Relaxed structures: Fm-3m TaC(100) on Im-3m W(100)

1 cell of TaC(100) on 1 of W(100), with [01-1] along [001]; the film is strained by +0.3% and +0.3% in the plane and +0.2% along its normal. The learned potential PET-MAD placed the film on the substrate, for up to three pairs of terminations. DFT then relaxed up to 6 Å on each side of the interface, with the rest of the substrate held and the rest of the film rigid, and the same atoms of each slab alone.

The interface (6 C, 6 Ta and 8 W atoms), relaxed in r2SCAN+rVV10:
20
Lattice="3.1589 0 0 0 3.1589 0 0 0 38.4" pbc="T T F"
W 1.586 1.579 7.172
W 0.002 0.001 8.567
W 1.58 1.579 10.217
W 0 0 11.761
W 1.579 1.58 13.362
W 0 0 14.913
W 1.579 1.58 16.535
W 0 0.001 18.029
Ta 1.579 1.581 20.034
C 3.159 0.001 20.103
Ta 3.158 0.001 22.225
C 1.579 1.581 22.258
C 3.158 0.002 24.469
Ta 1.579 1.581 24.524
Ta 3.158 0.002 26.695
C 1.579 1.581 26.695
C 0 0.002 28.943
Ta 1.579 1.581 28.865
Ta 0.004 0.006 31
C 1.583 1.584 31.22

The slab of Im-3m W(100) alone (8 W atoms), relaxed in r2SCAN+rVV10:
8
Lattice="3.1589 0 0 0 3.1589 0 0 0 24" pbc="T T F"
W 1.586 1.579 6.614
W 0.002 0.001 8.009
W 1.58 1.579 9.659
W 0 0 11.203
W 1.579 1.579 12.795
W 0 0 14.356
W 1.579 1.58 15.968
W 0 0.001 17.36

The strained slab of Fm-3m TaC(100) alone (6 C and 6 Ta atoms), relaxed in r2SCAN+rVV10:
12
Lattice="3.1589 0 0 0 3.1589 0 0 0 25.6" pbc="T T F"
C 3.158 0.001 7.182
Ta 1.579 1.58 7.388
C 1.579 1.58 9.448
Ta 0 0.001 9.529
Ta 1.579 1.578 11.653
C 0 3.157 11.717
Ta 3.158 0 13.909
C 1.579 1.579 13.909
Ta 1.579 1.579 16.079
C 0 0 16.157
Ta 0.004 0.004 18.214
C 1.582 1.582 18.434
